Relaxed surfaces of NaCu2O2 (Pnma)

Miller indices refer to the conventional cell with roughly a = 6.1 Å, b = 2.9 Å, c = 13.1 Å. A slab's termination, or an adsorbate's site, needn't be the most stable one. Unless it was free, the lattice is the bulk crystal's, which may come from another functional.

A (210) slab with S added as an adsorbate (32 Cu, 16 Na, 32 O and 1 S atoms), relaxed in r2SCAN with the first 40 atoms held:
81
Lattice="8.4853 0 0 0 13.158 0 0 0 21.6361" pbc="T T F"
Na 5.275 1 6.068
Na 1.033 5.579 6.068
O 7.563 1.653 6.156
O 3.321 4.926 6.156
Cu 3.07 3.157 6.328
Cu 7.312 3.422 6.328
Na 6.986 7.574 6.347
O 1.074 7.916 6.268
O 5.317 11.821 6.268
Na 2.744 12.163 6.347
Cu 0.787 9.697 6.444
Cu 5.03 10.04 6.444
O 2.782 1.346 6.461
Cu 0.875 1.537 6.466
Cu 5.118 5.042 6.466
O 7.024 5.233 6.461
Cu 2.896 8.095 6.562
O 4.77 8.247 6.594
O 0.527 11.49 6.594
Cu 7.139 11.642 6.562
Na 7.227 1.008 8.351
O 0.997 1.575 8.418
Cu 5.063 3.18 8.448
Cu 0.82 3.399 8.448
O 5.239 5.004 8.418
Na 2.984 5.571 8.351
O 4.892 1.345 8.543
Cu 2.933 1.447 8.468
Cu 7.176 5.132 8.468
O 0.65 5.234 8.543
Na 0.617 7.564 8.541
O 2.978 7.955 8.533
O 7.221 11.782 8.533
Na 4.86 12.173 8.541
Cu 4.93 8.071 8.578
Cu 2.783 9.795 8.605
Cu 7.025 9.942 8.605
Cu 0.687 11.666 8.578
O 6.863 8.117 8.677
O 2.62 11.62 8.677
Cu 4.98 1.493 10.541
O 3.044 1.561 10.458
Cu 7.13 3.176 10.473
Cu 2.89 3.374 10.5
O 7.302 4.999 10.454
Na 0.799 0.981 10.582
O 6.934 1.334 10.626
Cu 0.745 5.082 10.564
O 2.705 5.197 10.599
Na 5.079 5.607 10.612
O 5.025 7.935 10.594
O 0.779 11.815 10.589
Cu 6.985 8.045 10.67
O 0.437 8.155 10.718
Cu 4.851 9.77 10.69
Cu 0.611 9.981 10.686
O 4.67 11.594 10.717
Cu 2.735 11.717 10.668
Na 2.695 7.593 10.795
Na 6.93 12.157 10.788
O 5.1 1.677 12.486
O 0.928 4.959 12.537
Cu 6.993 1.625 12.617
Cu 2.789 5.058 12.581
O 7.136 7.962 12.673
Cu 0.558 8.145 12.672
Cu 4.787 11.65 12.67
O 2.879 11.84 12.671
Na 2.896 1.012 12.789
O 0.384 1.366 12.792
Cu 6.84 9.767 12.804
Cu 2.596 10.029 12.81
Cu 0.482 3.191 12.875
Cu 5.053 3.492 12.876
O 4.588 5.276 12.879
Na 7.211 5.653 12.865
O 2.355 8.26 12.981
O 6.583 11.531 12.978
Na 4.636 7.608 13.106
Na 0.362 12.196 13.101
S 6.983 3.2 14.201

A (210) slab with S added as an adsorbate (32 Cu, 16 Na, 32 O and 1 S atoms, net moment 2 μB), relaxed in r2SCAN with the first 40 atoms held:
81
Lattice="8.4853 0 0 0 13.158 0 0 0 21.6361" pbc="T T F"
Na 5.275 1 6.068
Na 1.033 5.579 6.068
O 7.563 1.653 6.156
O 3.321 4.926 6.156
Cu 3.07 3.157 6.328
Cu 7.312 3.422 6.328
Na 6.986 7.574 6.347
O 1.074 7.916 6.268
O 5.317 11.821 6.268
Na 2.744 12.163 6.347
Cu 0.787 9.697 6.444
Cu 5.03 10.04 6.444
O 2.782 1.346 6.461
Cu 0.875 1.537 6.466
Cu 5.118 5.042 6.466
O 7.024 5.233 6.461
Cu 2.896 8.095 6.562
O 4.77 8.247 6.594
O 0.527 11.49 6.594
Cu 7.139 11.642 6.562
Na 7.227 1.008 8.351
O 0.997 1.575 8.418
Cu 5.063 3.18 8.448
Cu 0.82 3.399 8.448
O 5.239 5.004 8.418
Na 2.984 5.571 8.351
O 4.892 1.345 8.543
Cu 2.933 1.447 8.468
Cu 7.176 5.132 8.468
O 0.65 5.234 8.543
Na 0.617 7.564 8.541
O 2.978 7.955 8.533
O 7.221 11.782 8.533
Na 4.86 12.173 8.541
Cu 4.93 8.071 8.578
Cu 2.783 9.795 8.605
Cu 7.025 9.942 8.605
Cu 0.687 11.666 8.578
O 6.863 8.117 8.677
O 2.62 11.62 8.677
O 3.054 1.546 10.464
Cu 7.139 3.221 10.52
O 7.3 5.045 10.456
Na 0.823 0.986 10.593
O 6.941 1.381 10.601
Cu 4.986 1.501 10.557
Cu 2.891 3.373 10.567
Cu 0.757 5.09 10.555
O 2.7 5.203 10.599
Na 5.036 5.596 10.582
O 5 7.936 10.585
Cu 6.976 8.035 10.645
O 0.797 11.79 10.61
O 0.459 8.145 10.739
Cu 4.848 9.766 10.695
Cu 0.615 9.96 10.722
O 4.681 11.587 10.716
Cu 2.748 11.699 10.68
Na 2.697 7.583 10.781
Na 6.953 12.167 10.765
O 5.144 1.693 12.539
O 0.875 4.933 12.537
Cu 7.022 1.539 12.571
O 7.04 7.957 12.613
Cu 0.661 3.137 12.685
Cu 4.845 3.486 12.666
Cu 2.752 5.267 12.668
Cu 0.455 7.823 12.665
Cu 4.848 11.709 12.657
O 2.913 11.864 12.682
Na 2.925 1.041 12.799
O 4.635 5.27 12.847
Na 7.127 5.494 12.774
Cu 6.854 9.782 12.755
O 0.362 1.358 12.859
O 6.643 11.556 12.952
Na 0.426 12.183 13.058
Na 4.954 7.483 13.165
Cu 2.893 10.123 13.194
S 2.045 7.235 13.887
O 3.126 8.47 13.938

A (210) slab with S added as an adsorbate (32 Cu, 16 Na, 32 O and 1 S atoms), relaxed in r2SCAN with the first 40 atoms held:
81
Lattice="8.4853 0 0 0 13.158 0 0 0 21.6361" pbc="T T F"
Na 5.275 1 6.068
Na 1.033 5.579 6.068
O 7.563 1.653 6.156
O 3.321 4.926 6.156
Cu 3.07 3.157 6.328
Cu 7.312 3.422 6.328
Na 6.986 7.574 6.347
O 1.074 7.916 6.268
O 5.317 11.821 6.268
Na 2.744 12.163 6.347
Cu 0.787 9.697 6.444
Cu 5.03 10.04 6.444
O 2.782 1.346 6.461
Cu 0.875 1.537 6.466
Cu 5.118 5.042 6.466
O 7.024 5.233 6.461
Cu 2.896 8.095 6.562
O 4.77 8.247 6.594
O 0.527 11.49 6.594
Cu 7.139 11.642 6.562
Na 7.227 1.008 8.351
O 0.997 1.575 8.418
Cu 5.063 3.18 8.448
Cu 0.82 3.399 8.448
O 5.239 5.004 8.418
Na 2.984 5.571 8.351
O 4.892 1.345 8.543
Cu 2.933 1.447 8.468
Cu 7.176 5.132 8.468
O 0.65 5.234 8.543
Na 0.617 7.564 8.541
O 2.978 7.955 8.533
O 7.221 11.782 8.533
Na 4.86 12.173 8.541
Cu 4.93 8.071 8.578
Cu 2.783 9.795 8.605
Cu 7.025 9.942 8.605
Cu 0.687 11.666 8.578
O 6.863 8.117 8.677
O 2.62 11.62 8.677
O 3.053 1.547 10.462
Cu 7.137 3.213 10.524
O 7.304 5.037 10.453
Na 0.822 0.986 10.593
O 6.942 1.373 10.598
Cu 4.986 1.486 10.556
Cu 2.898 3.372 10.571
Cu 0.76 5.083 10.56
O 2.708 5.205 10.613
Na 5.05 5.595 10.583
O 4.989 7.939 10.581
Cu 6.961 8.042 10.644
O 0.796 11.792 10.607
O 0.442 8.154 10.747
Cu 4.841 9.77 10.701
Cu 0.608 9.966 10.72
O 4.681 11.592 10.716
Cu 2.747 11.708 10.679
Na 2.686 7.591 10.789
Na 6.954 12.165 10.762
O 5.143 1.639 12.539
O 0.886 4.918 12.538
Cu 7.022 1.509 12.571
Cu 2.79 5.236 12.646
O 7.005 7.969 12.611
Cu 0.651 3.127 12.685
Cu 4.882 3.438 12.661
Cu 0.405 7.865 12.682
Cu 4.848 11.745 12.653
O 2.912 11.899 12.676
Na 2.908 1.058 12.806
O 4.684 5.22 12.839
Na 7.136 5.471 12.772
Cu 6.829 9.796 12.757
O 0.363 1.347 12.861
O 6.64 11.573 12.953
Na 0.429 12.181 13.062
Na 4.943 7.442 13.185
Cu 2.905 10.163 13.202
S 2.08 7.265 13.772
O 3.144 8.508 13.929

A (210) slab with S added as an adsorbate (32 Cu, 16 Na, 32 O and 1 S atoms), relaxed in r2SCAN with the first 40 atoms held:
81
Lattice="8.4853 0 0 0 13.158 0 0 0 21.6361" pbc="T T F"
Na 5.275 1 6.068
Na 1.033 5.579 6.068
O 7.563 1.653 6.156
O 3.321 4.926 6.156
Cu 3.07 3.157 6.328
Cu 7.312 3.422 6.328
Na 6.986 7.574 6.347
O 1.074 7.916 6.268
O 5.317 11.821 6.268
Na 2.744 12.163 6.347
Cu 0.787 9.697 6.444
Cu 5.03 10.04 6.444
O 2.782 1.346 6.461
Cu 0.875 1.537 6.466
Cu 5.118 5.042 6.466
O 7.024 5.233 6.461
Cu 2.896 8.095 6.562
O 4.77 8.247 6.594
O 0.527 11.49 6.594
Cu 7.139 11.642 6.562
Na 7.227 1.008 8.351
O 0.997 1.575 8.418
Cu 5.063 3.18 8.448
Cu 0.82 3.399 8.448
O 5.239 5.004 8.418
Na 2.984 5.571 8.351
O 4.892 1.345 8.543
Cu 2.933 1.447 8.468
Cu 7.176 5.132 8.468
O 0.65 5.234 8.543
Na 0.617 7.564 8.541
O 2.978 7.955 8.533
O 7.221 11.782 8.533
Na 4.86 12.173 8.541
Cu 4.93 8.071 8.578
Cu 2.783 9.795 8.605
Cu 7.025 9.942 8.605
Cu 0.687 11.666 8.578
O 6.863 8.117 8.677
O 2.62 11.62 8.677
O 3.035 1.531 10.447
Cu 2.886 3.358 10.505
O 7.286 5.014 10.462
Na 0.788 0.98 10.583
O 6.92 1.359 10.604
Cu 4.97 1.462 10.557
Cu 7.117 3.19 10.553
Cu 0.732 5.076 10.559
O 2.689 5.201 10.606
Na 5.06 5.595 10.627
O 5.064 7.95 10.625
O 0.78 11.803 10.585
Cu 6.992 8.013 10.667
O 0.425 8.159 10.72
Cu 4.859 9.774 10.737
Cu 0.622 9.973 10.686
O 4.688 11.59 10.731
Cu 2.743 11.725 10.657
Na 2.73 7.599 10.791
Na 6.952 12.134 10.754
O 5.076 1.548 12.542
O 0.883 4.858 12.536
Cu 6.967 1.31 12.605
Cu 2.753 4.964 12.571
Cu 4.765 11.997 12.645
Cu 0.595 3.071 12.676
Cu 4.841 3.344 12.697
O 7.274 7.552 12.667
Cu 0.649 7.991 12.652
O 2.87 11.894 12.651
Na 2.809 1.081 12.795
Cu 2.645 10.069 12.787
O 0.344 1.297 12.858
O 4.57 5.127 12.889
Na 7.107 5.296 12.861
O 2.411 8.298 12.971
O 6.578 12.148 12.992
Na 0.494 12.199 13.06
Na 4.427 7.416 13.345
Cu 6.649 10.414 13.475
S 6.874 8.436 14.088

A (210) slab with S added as an adsorbate (32 Cu, 16 Na, 32 O and 1 S atoms), relaxed in r2SCAN with the first 40 atoms held:
81
Lattice="8.4853 0 0 0 13.158 0 0 0 21.6361" pbc="T T F"
Na 5.275 1 6.068
Na 1.033 5.579 6.068
O 7.563 1.653 6.156
O 3.321 4.926 6.156
Cu 3.07 3.157 6.328
Cu 7.312 3.422 6.328
Na 6.986 7.574 6.347
O 1.074 7.916 6.268
O 5.317 11.821 6.268
Na 2.744 12.163 6.347
Cu 0.787 9.697 6.444
Cu 5.03 10.04 6.444
O 2.782 1.346 6.461
Cu 0.875 1.537 6.466
Cu 5.118 5.042 6.466
O 7.024 5.233 6.461
Cu 2.896 8.095 6.562
O 4.77 8.247 6.594
O 0.527 11.49 6.594
Cu 7.139 11.642 6.562
Na 7.227 1.008 8.351
O 0.997 1.575 8.418
Cu 5.063 3.18 8.448
Cu 0.82 3.399 8.448
O 5.239 5.004 8.418
Na 2.984 5.571 8.351
O 4.892 1.345 8.543
Cu 2.933 1.447 8.468
Cu 7.176 5.132 8.468
O 0.65 5.234 8.543
Na 0.617 7.564 8.541
O 2.978 7.955 8.533
O 7.221 11.782 8.533
Na 4.86 12.173 8.541
Cu 4.93 8.071 8.578
Cu 2.783 9.795 8.605
Cu 7.025 9.942 8.605
Cu 0.687 11.666 8.578
O 6.863 8.117 8.677
O 2.62 11.62 8.677
O 3.024 1.587 10.428
Cu 4.951 1.546 10.543
O 7.288 5.022 10.456
Cu 0.732 5.183 10.547
Cu 7.141 3.204 10.602
Cu 2.85 3.412 10.576
O 2.692 5.257 10.595
Na 5.051 5.596 10.584
O 5.04 7.909 10.576
O 0.786 11.775 10.615
Na 0.817 1.03 10.703
O 6.929 1.381 10.74
Na 2.721 7.606 10.732
Cu 6.998 7.975 10.652
O 0.449 8.118 10.703
Cu 4.874 9.74 10.656
Cu 0.61 9.936 10.666
Cu 2.741 11.638 10.67
O 4.68 11.562 10.725
Na 6.94 12.167 10.839
O 4.932 1.808 12.481
O 0.861 5.329 12.531
Cu 2.761 5.404 12.583
Cu 0.578 7.882 12.646
Cu 6.722 1.439 12.746
Cu 0.99 3.535 12.727
Cu 4.72 3.584 12.679
O 7.15 7.798 12.65
Cu 4.796 11.407 12.681
O 2.894 11.58 12.683
Na 7.058 5.507 12.815
Cu 6.852 9.588 12.809
Cu 2.64 9.77 12.798
Na 3.109 0.703 12.856
O 4.59 5.37 12.873
O 1.197 1.755 13.02
O 2.391 7.999 12.964
O 6.581 11.34 13
Na 4.722 7.608 13.084
Na 0.446 11.631 13.122
S 8.441 1.026 13.869

A (210) slab (32 Cu, 16 Na and 32 O atoms), relaxed in r2SCAN with the first 40 atoms held:
80
Lattice="8.4853 0 0 0 13.158 0 0 0 21.6361" pbc="T T F"
Na 5.275 1 6.068
Na 1.033 5.579 6.068
O 7.563 1.653 6.156
O 3.321 4.926 6.156
Cu 3.07 3.157 6.328
Cu 7.312 3.422 6.328
Na 6.986 7.574 6.347
O 1.074 7.916 6.268
O 5.317 11.821 6.268
Na 2.744 12.163 6.347
Cu 0.787 9.697 6.444
Cu 5.03 10.04 6.444
O 2.782 1.346 6.461
Cu 0.875 1.537 6.466
Cu 5.118 5.042 6.466
O 7.024 5.233 6.461
Cu 2.896 8.095 6.562
O 4.77 8.247 6.594
O 0.527 11.49 6.594
Cu 7.139 11.642 6.562
Na 7.227 1.008 8.351
O 0.997 1.575 8.418
Cu 5.063 3.18 8.448
Cu 0.82 3.399 8.448
O 5.239 5.004 8.418
Na 2.984 5.571 8.351
O 4.892 1.345 8.543
Cu 2.933 1.447 8.468
Cu 7.176 5.132 8.468
O 0.65 5.234 8.543
Na 0.617 7.564 8.541
O 2.978 7.955 8.533
O 7.221 11.782 8.533
Na 4.86 12.173 8.541
Cu 4.93 8.071 8.578
Cu 2.783 9.795 8.605
Cu 7.025 9.942 8.605
Cu 0.687 11.666 8.578
O 6.863 8.117 8.677
O 2.62 11.62 8.677
O 3.054 1.538 10.46
Cu 7.135 3.218 10.532
Cu 2.892 3.362 10.53
O 7.297 5.042 10.46
Na 0.814 0.985 10.596
O 6.939 1.377 10.603
Cu 4.987 1.492 10.558
Cu 0.745 5.089 10.558
O 2.698 5.202 10.602
Na 5.058 5.596 10.595
O 5.025 7.927 10.594
O 0.782 11.813 10.594
Cu 6.983 8.029 10.669
O 0.434 8.154 10.718
Cu 4.854 9.762 10.688
Cu 0.613 9.978 10.689
O 4.677 11.585 10.718
Cu 2.741 11.711 10.668
Na 2.69 7.589 10.788
Na 6.933 12.15 10.785
O 5.147 1.668 12.542
O 0.906 4.915 12.542
Cu 7.021 1.517 12.575
Cu 2.78 5.063 12.573
Cu 0.644 3.122 12.695
Cu 4.887 3.461 12.694
O 7.13 7.929 12.676
Cu 0.551 8.12 12.671
Cu 4.797 11.625 12.671
O 2.89 11.814 12.676
Na 2.929 0.998 12.789
Na 7.174 5.59 12.789
Cu 6.843 9.741 12.81
Cu 2.603 10.004 12.812
O 0.357 1.341 12.87
O 4.601 5.242 12.869
O 2.347 8.237 12.984
O 6.594 11.51 12.981
Na 4.64 7.579 13.072
Na 0.398 12.16 13.072
